Relaxed surfaces of Pd6Si (Cmcm)

Miller indices refer to the conventional cell with roughly a = 7.8 Å, b = 6.4 Å, c = 8.5 Å. A slab's termination, or an adsorbate's site, needn't be the most stable one. Unless it was free, the lattice is the bulk crystal's, which may come from another functional.

A (110) slab with Pd2 beyond the crystal's formula (26 Pd and 4 Si atoms), relaxed in r2SCAN:
30
Lattice="4.9996 0 0 0 8.407 0 0 0 24.4228" pbc="T T F"
Pd 0.209 6.305 7.413
Pd 3.77 2.102 7.611
Pd 2.64 4.913 7.95
Pd 2.64 7.698 7.95
Pd 0.163 0.109 8.841
Pd 0.163 4.095 8.841
Pd 1.867 2.102 9.436
Si 3.903 6.305 9.422
Si 4.176 2.102 9.902
Pd 1.128 6.305 10.272
Pd 3.025 4.394 10.611
Pd 3.025 8.216 10.611
Pd 0.453 0.782 11.465
Pd 0.453 3.422 11.465
Pd 2.975 2.102 12.167
Pd 4.299 6.305 12.256
Pd 1.822 4.985 12.957
Pd 1.822 7.625 12.957
Pd 4.249 0.191 13.812
Pd 4.249 4.013 13.812
Pd 1.146 2.102 14.15
Si 3.098 6.305 14.521
Si 3.371 2.102 15
Pd 0.408 6.305 14.986
Pd 2.111 4.312 15.582
Pd 2.111 8.298 15.582
Pd 4.634 0.709 16.473
Pd 4.634 3.494 16.473
Pd 3.504 6.305 16.812
Pd 2.065 2.102 17.01

A (110) slab with Pd4Si beyond the crystal's formula (70 Pd and 12 Si atoms), relaxed in r2SCAN:
82
Lattice="8.407 0 0 0 9.9992 0 0 0 29.3391" pbc="T T F"
Pd 6.305 9.874 7.648
Pd 4.936 2.359 8.077
Pd 7.674 2.359 8.077
Pd 4.945 7.471 8.128
Pd 7.665 7.471 8.128
Pd 0.033 4.905 8.794
Pd 4.17 4.905 8.794
Pd 0.328 9.919 8.805
Pd 3.875 9.919 8.805
Pd 2.102 3.077 9.212
Pd 2.102 7.898 9.352
Si 6.305 1.159 9.624
Si 6.305 6.143 9.576
Si 2.102 5.654 9.759
Si 2.102 0.882 9.981
Pd 6.305 3.822 10.231
Pd 6.305 8.862 10.307
Pd 4.299 1.988 10.672
Pd 8.311 1.988 10.672
Pd 4.331 6.969 10.699
Pd 8.279 6.969 10.699
Pd 0.78 4.523 11.404
Pd 3.424 4.523 11.404
Pd 0.789 9.493 11.437
Pd 3.415 9.493 11.437
Pd 6.305 5.695 12.149
Pd 6.305 0.764 12.176
Pd 2.102 2.027 12.277
Pd 2.102 6.994 12.279
Pd 5 3.236 13.007
Pd 7.611 3.236 13.007
Pd 5.012 8.244 13.009
Pd 7.598 8.244 13.009
Pd 0.059 5.768 13.747
Pd 4.144 5.768 13.747
Pd 0.083 0.775 13.756
Pd 4.12 0.775 13.756
Pd 2.102 4.004 14.092
Pd 2.102 8.978 14.117
Si 6.305 1.921 14.589
Si 6.305 6.892 14.558
Si 2.102 6.712 14.75
Si 2.102 1.741 14.781
Pd 6.305 4.629 15.247
Pd 6.305 9.655 15.223
Pd 4.263 2.865 15.592
Pd 8.347 2.865 15.592
Pd 4.287 7.859 15.583
Pd 8.324 7.859 15.583
Pd 0.808 0.389 16.33
Pd 3.395 0.389 16.33
Pd 0.796 5.397 16.332
Pd 3.407 5.397 16.332
Pd 6.305 1.639 17.06
Pd 6.305 6.606 17.062
Pd 2.102 2.939 17.19
Pd 2.102 7.869 17.163
Pd 4.983 4.11 17.936
Pd 7.627 4.11 17.936
Pd 4.992 9.139 17.902
Pd 7.618 9.139 17.902
Pd 0.128 1.664 18.641
Pd 4.075 1.664 18.641
Pd 0.096 6.645 18.667
Pd 4.108 6.645 18.667
Pd 2.102 9.77 19.032
Pd 2.102 4.811 19.108
Si 6.305 7.751 19.358
Si 6.305 2.979 19.58
Si 2.102 7.474 19.715
Si 2.102 2.491 19.763
Pd 6.305 0.735 19.987
Pd 6.305 5.556 20.128
Pd 4.237 3.728 20.545
Pd 8.374 3.728 20.545
Pd 4.532 8.714 20.534
Pd 8.078 8.714 20.534
Pd 0.742 1.162 21.211
Pd 3.462 1.162 21.211
Pd 0.733 6.275 21.262
Pd 3.471 6.275 21.262
Pd 2.102 8.758 21.691

A (110) slab with Si beyond the crystal's formula (66 Pd and 12 Si atoms), relaxed in r2SCAN:
78
Lattice="8.407 0 0 0 9.9992 0 0 0 28.7191" pbc="T T F"
Pd 2.102 1.798 7.519
Pd 4.919 3.167 7.791
Pd 7.691 3.167 7.791
Pd 4.356 5.756 8.533
Pd 8.255 5.756 8.533
Pd 4.337 0.608 8.605
Pd 8.274 0.608 8.605
Pd 2.102 4.175 8.912
Pd 2.102 8.971 8.998
Si 6.305 1.905 9.262
Si 2.102 6.647 9.419
Si 6.305 6.845 9.44
Si 2.102 1.799 9.741
Pd 6.305 4.518 10.095
Pd 4.311 7.936 10.164
Pd 8.299 7.936 10.164
Pd 6.305 9.647 10.218
Pd 0.027 2.893 10.33
Pd 4.177 2.893 10.33
Pd 0.788 0.393 11.125
Pd 3.416 0.393 11.125
Pd 0.769 5.492 11.083
Pd 3.434 5.492 11.083
Pd 6.305 1.783 11.746
Pd 6.305 6.633 11.816
Pd 2.102 7.909 11.911
Pd 2.102 2.944 12.063
Pd 4.985 4.141 12.68
Pd 7.626 4.141 12.68
Pd 4.997 9.115 12.692
Pd 7.613 9.115 12.692
Pd 0.019 1.659 13.448
Pd 4.184 1.659 13.448
Pd 0.066 6.671 13.451
Pd 4.138 6.671 13.451
Pd 2.102 4.928 13.841
Pd 2.102 9.914 13.756
Si 6.305 2.821 14.294
Si 6.305 7.829 14.257
Si 2.102 7.629 14.425
Si 2.102 2.621 14.462
Pd 6.305 5.522 14.878
Pd 6.305 0.536 14.964
Pd 4.269 3.779 15.268
Pd 8.341 3.779 15.268
Pd 4.223 8.791 15.271
Pd 8.388 8.791 15.271
Pd 0.794 1.335 16.027
Pd 3.41 1.335 16.027
Pd 0.781 6.309 16.039
Pd 3.422 6.309 16.039
Pd 6.305 7.506 16.656
Pd 6.305 2.541 16.808
Pd 2.102 3.817 16.903
Pd 2.102 8.666 16.973
Pd 4.991 0.058 17.594
Pd 7.619 0.058 17.594
Pd 4.973 4.958 17.637
Pd 7.637 4.958 17.637
Pd 4.23 7.556 18.389
Pd 8.38 7.556 18.389
Pd 2.102 0.802 18.502
Pd 0.108 2.514 18.556
Pd 4.096 2.514 18.556
Pd 2.102 5.931 18.624
Si 6.305 8.651 18.978
Si 2.102 3.605 19.28
Si 6.305 3.803 19.3
Si 2.102 8.545 19.457
Pd 6.305 1.479 19.721
Pd 6.305 6.275 19.807
Pd 0.133 9.842 20.114
Pd 4.07 9.842 20.114
Pd 0.152 4.694 20.187
Pd 4.051 4.694 20.187
Pd 0.716 7.283 20.928
Pd 3.488 7.283 20.928
Pd 6.305 8.652 21.2

A (110) slab with Pd2Si beyond the crystal's formula (32 Pd and 6 Si atoms), relaxed in r2SCAN:
38
Lattice="4.9996 0 0 0 8.407 0 0 0 27.4772" pbc="T T F"
Pd 2.614 7.513 7.379
Pd 0.073 0.153 7.945
Pd 0.325 4.362 7.964
Pd 2.036 2.015 8.414
Si 4.041 6.379 8.78
Si 4.323 2.259 8.859
Pd 2.933 4.399 9.378
Pd 1.26 6.493 9.525
Pd 3.13 8.388 9.919
Pd 0.577 0.953 10.519
Pd 0.397 3.592 10.483
Pd 4.255 6.241 11.244
Pd 3.001 2.358 11.295
Pd 1.92 4.996 11.972
Pd 1.65 7.609 12.165
Pd 4.102 0.147 12.7
Pd 4.38 4.161 12.951
Pd 1.063 1.984 13.157
Si 3.048 6.276 13.674
Si 3.318 2.131 13.803
Pd 0.303 6.423 14.321
Pd 1.985 4.246 14.526
Pd 2.263 8.26 14.777
Pd 4.715 0.798 15.312
Pd 4.446 3.411 15.505
Pd 2.111 2.166 16.233
Pd 3.365 6.049 16.182
Pd 0.969 4.815 16.994
Pd 0.789 7.454 16.958
Pd 3.236 0.018 17.558
Pd 0.106 1.914 17.952
Pd 3.433 4.008 18.099
Si 2.042 6.148 18.619
Si 2.325 2.028 18.697
Pd 4.33 6.391 19.063
Pd 1.041 4.045 19.513
Pd 1.293 8.254 19.532
Pd 3.752 0.894 20.098

A (110) slab with Pd2Si2 beyond the crystal's formula (62 Pd and 12 Si atoms), relaxed in r2SCAN:
74
Lattice="8.407 0 0 0 9.9992 0 0 0 27.4772" pbc="T T F"
Pd 7.557 7.342 7.387
Pd 4.324 4.74 7.94
Pd 0.001 9.953 7.923
Pd 0.183 4.863 8.001
Pd 4.369 9.68 8.003
Pd 1.987 8.062 8.411
Pd 2.135 2.995 8.48
Si 2.204 0.682 8.839
Si 6.403 0.939 8.848
Si 6.357 5.963 8.766
Si 2.215 5.751 8.9
Pd 4.429 2.021 9.447
Pd 4.359 7.086 9.38
Pd 6.445 3.735 9.483
Pd 6.479 8.687 9.548
Pd 8.361 1.96 9.771
Pd 0.004 6.853 9.914
Pd 3.605 4.613 10.464
Pd 0.853 9.488 10.488
Pd 3.504 9.586 10.503
Pd 0.973 4.416 10.559
Pd 6.243 5.753 11.217
Pd 6.28 0.724 11.266
Pd 2.306 1.998 11.285
Pd 2.342 7.002 11.309
Pd 4.977 3.081 11.984
Pd 4.99 8.099 11.973
Pd 7.594 3.329 12.128
Pd 7.612 8.323 12.162
Pd 0.141 0.892 12.726
Pd 0.133 5.865 12.722
Pd 4.16 0.628 12.938
Pd 4.16 5.633 12.934
Pd 1.986 8.945 13.148
Pd 2.002 3.939 13.174
Si 6.284 1.951 13.67
Si 6.266 6.95 13.673
Si 2.141 1.683 13.804
Si 2.122 6.682 13.807
Pd 6.405 4.694 14.304
Pd 6.421 9.688 14.329
Pd 4.247 3 14.543
Pd 4.247 8.006 14.539
Pd 8.274 2.768 14.755
Pd 8.266 7.741 14.752
Pd 0.795 0.31 15.315
Pd 0.813 5.304 15.349
Pd 3.417 0.534 15.504
Pd 3.43 5.552 15.493
Pd 6.065 1.632 16.168
Pd 6.101 6.635 16.192
Pd 2.127 7.909 16.212
Pd 2.164 2.88 16.26
Pd 7.434 4.217 16.918
Pd 4.802 4.02 17.013
Pd 4.903 9.047 16.974
Pd 7.554 9.144 16.989
Pd 8.403 1.78 17.563
Pd 0.046 6.673 17.706
Pd 1.928 9.945 17.93
Pd 1.962 4.898 17.994
Pd 3.978 6.612 18.03
Pd 4.048 1.547 18.097
Si 6.192 2.883 18.577
Si 2.004 7.694 18.629
Si 6.203 7.951 18.638
Si 2.05 2.67 18.711
Pd 6.272 5.638 18.997
Pd 6.42 0.571 19.066
Pd 8.224 3.77 19.476
Pd 4.083 3.893 19.538
Pd 4.038 8.952 19.474
Pd 8.406 8.679 19.554
Pd 0.85 1.291 20.09

A (110) slab with Pd4Si2 beyond the crystal's formula (64 Pd and 12 Si atoms), relaxed in r2SCAN:
76
Lattice="8.407 0 0 0 9.9992 0 0 0 27.4772" pbc="T T F"
Pd 4.951 7.285 7.205
Pd 7.659 7.285 7.205
Pd 0.125 4.797 7.947
Pd 4.079 4.797 7.947
Pd 4.289 9.834 7.945
Pd 8.321 9.834 7.945
Pd 2.102 8.08 8.35
Pd 2.102 2.957 8.482
Si 6.305 6.075 8.703
Si 2.102 0.665 8.816
Si 6.305 0.924 8.813
Si 2.102 5.767 8.896
Pd 6.305 3.839 9.404
Pd 6.305 8.621 9.475
Pd 4.373 2.02 9.593
Pd 8.237 2.02 9.593
Pd 4.207 6.944 9.753
Pd 8.404 6.944 9.753
Pd 0.8 4.488 10.522
Pd 3.403 4.488 10.522
Pd 0.773 9.549 10.482
Pd 3.431 9.549 10.482
Pd 6.305 0.69 11.216
Pd 6.305 5.796 11.194
Pd 2.102 1.981 11.274
Pd 2.102 6.988 11.436
Pd 5.011 3.209 12.047
Pd 7.6 3.209 12.047
Pd 4.99 8.217 12.077
Pd 7.621 8.217 12.077
Pd 0.061 0.766 12.823
Pd 4.142 0.766 12.823
Pd 0.035 5.736 12.852
Pd 4.168 5.736 12.852
Pd 2.102 3.987 13.125
Pd 2.102 9.015 13.188
Si 6.305 1.916 13.638
Si 6.305 6.916 13.686
Si 2.102 1.717 13.791
Si 2.102 6.717 13.839
Pd 6.305 9.617 14.29
Pd 6.305 4.646 14.352
Pd 4.239 2.897 14.625
Pd 8.372 2.897 14.625
Pd 4.265 7.868 14.654
Pd 8.346 7.868 14.654
Pd 0.786 0.416 15.4
Pd 3.417 0.416 15.4
Pd 0.807 5.424 15.43
Pd 3.396 5.424 15.43
Pd 6.305 1.646 16.041
Pd 6.305 6.652 16.203
Pd 2.102 2.837 16.283
Pd 2.102 7.944 16.261
Pd 5.004 4.145 16.955
Pd 7.607 4.145 16.955
Pd 4.976 9.083 16.996
Pd 7.634 9.083 16.996
Pd 0.003 1.689 17.724
Pd 4.2 1.689 17.724
Pd 0.17 6.613 17.884
Pd 4.034 6.613 17.884
Pd 2.102 0.012 18.003
Pd 2.102 4.794 18.073
Si 6.305 2.866 18.581
Si 2.102 7.709 18.664
Si 6.305 7.968 18.661
Si 2.102 2.558 18.774
Pd 6.305 5.676 18.995
Pd 6.305 0.553 19.127
Pd 4.328 3.836 19.53
Pd 8.282 3.836 19.53
Pd 0.086 8.799 19.533
Pd 4.118 8.799 19.533
Pd 0.748 1.348 20.272
Pd 3.455 1.348 20.272
